Relaxed structures: Al0.375Ga0.625P0.5Sb0.5/AlAs0.3125P0.625Sb0.0625 on GaAs(001)

Each layer is strained to the substrate's lattice, and an alloy is one quasirandom cell.

Bulk Al0.375Ga0.625P0.5Sb0.5, strained in its (001) plane (6 Al, 10 Ga, 8 P and 8 Sb atoms), relaxed in r2SCAN+rVV10:
32
Lattice="7.9917 0 0 0 7.9917 0 0 0 11.7758" pbc="T T T"
Al 4.136 4.003 0.588
Ga 7.829 4.163 0.728
Ga 4.013 7.973 0.721
Al 7.985 7.85 0.873
Sb 2.022 4.031 2.146
P 5.929 4.055 2.123
P 2.051 7.912 2.109
P 5.948 7.951 2.126
Al 5.97 2.004 3.359
Al 1.995 1.793 3.514
Al 5.853 6.011 3.518
Ga 2.162 6.146 3.682
Sb 7.928 1.919 5.079
Sb 4.034 1.967 5.1
Sb 7.963 6.047 5.085
P 4.065 6.07 5.07
Ga 4.002 4.182 6.463
Al 0.025 3.979 6.626
Ga 4.135 7.848 6.634
Ga 7.814 7.979 6.806
Sb 5.946 4.028 8.163
Sb 2.073 4.057 8.192
P 5.92 7.924 8.186
Sb 2.03 7.951 8.177
Ga 5.844 1.837 9.565
Ga 2.191 2 9.73
Ga 5.98 6.122 9.717
Ga 1.992 6.014 9.883
P 4.072 1.948 11.122
Sb 7.965 1.975 11.094
P 4.039 6.035 11.113
P 7.933 6.059 11.119

A superlattice of the two layers (35 Al, 7 As, 13 Ga, 27 P and 14 Sb atoms), relaxed in r2SCAN:
96
Lattice="7.9917 0 0 0 7.9917 0 0 0 34.1295" pbc="T T T"
Al 4.074 4.005 0.689
Ga 3.992 7.98 0.72
Ga 7.919 4.042 0.756
Al -0.001 7.958 0.764
P 5.964 4.036 2.101
P 2.021 7.929 2.086
P 5.968 7.966 2.068
Sb 2.019 4.012 2.272
Al 5.967 1.996 3.345
Al 5.883 6.017 3.473
Al 1.997 1.752 3.559
Ga 2.127 6.183 3.692
P 4.073 6.084 5.024
Sb 7.913 1.909 5.082
Sb 4.048 1.963 5.104
Sb 7.945 6.056 5.099
Ga 4.006 4.2 6.438
Al 0.029 3.973 6.619
Ga 4.143 7.84 6.62
Ga 7.803 7.984 6.813
Sb 5.946 4.029 8.148
Sb 2.079 4.061 8.181
P 5.914 7.922 8.175
Sb 2.032 7.954 8.161
Ga 5.842 1.83 9.547
Ga 2.194 1.999 9.723
Ga 5.979 6.127 9.698
Ga 1.992 6.022 9.872
P 4.081 1.934 11.107
Sb 7.955 1.962 11.083
P 4.048 6.042 11.094
P 7.923 6.069 11.099
Al 4.164 4 12.315
Ga 7.799 4.167 12.464
Ga 4.015 7.966 12.505
Al 7.976 7.84 12.657
Sb 2.025 4.018 13.788
P 5.92 4.053 13.893
P 2.047 7.892 13.892
P 5.943 7.94 13.934
Al 5.976 2.011 15.15
Al 1.989 1.844 15.205
Al 5.822 5.989 15.33
Ga 2.158 6.047 15.391
Sb 3.989 2.02 16.823
Sb 7.976 2.015 16.821
Sb 7.99 5.979 16.813
P 3.997 5.978 16.87
Al 3.919 7.861 18.283
Al 3.948 4.13 18.382
Al 0.098 7.986 18.418
Al 0.054 4.008 18.507
P 2.034 4.029 19.828
As 5.967 4.031 19.83
As 2.047 7.974 19.853
Sb 5.965 7.972 19.869
Al 2.034 2.063 21.198
Al 5.969 2.11 21.33
Al 2.005 5.943 21.254
Al 5.994 5.896 21.395
P 0.037 2.035 22.555
P 3.965 2.036 22.611
P 0.039 5.965 22.632
P 3.963 5.964 22.644
Al 0.05 0.025 23.882
Al 3.95 0.016 23.903
Al 0.021 3.977 23.949
Al 3.979 3.987 23.971
P 1.995 0.025 25.264
As 6 0.024 25.267
P 1.994 3.977 25.263
P 6 3.976 25.266
Al 1.996 5.977 26.53
Al 1.997 2.023 26.605
Al 5.997 5.946 26.604
Al 5.995 2.05 26.676
P 0.035 2.04 27.964
P 3.959 2.04 27.964
As 0.035 5.957 27.974
As 3.961 5.959 27.977
Al 0.111 0.051 29.255
Al 3.881 0.056 29.264
Al 0.057 3.949 29.407
Al 3.935 3.946 29.412
Sb 5.998 0.021 30.738
As 1.989 0.022 30.797
P 1.992 3.973 30.807
As 5.995 3.966 30.779
Al 1.983 2.044 32.214
Al 1.991 5.948 32.157
Al 5.992 5.914 32.234
Al 6.012 2.066 32.302
P 3.983 2.003 33.541
P 0.004 5.988 33.516
P 3.981 5.984 33.501
P 0.014 2.011 33.605
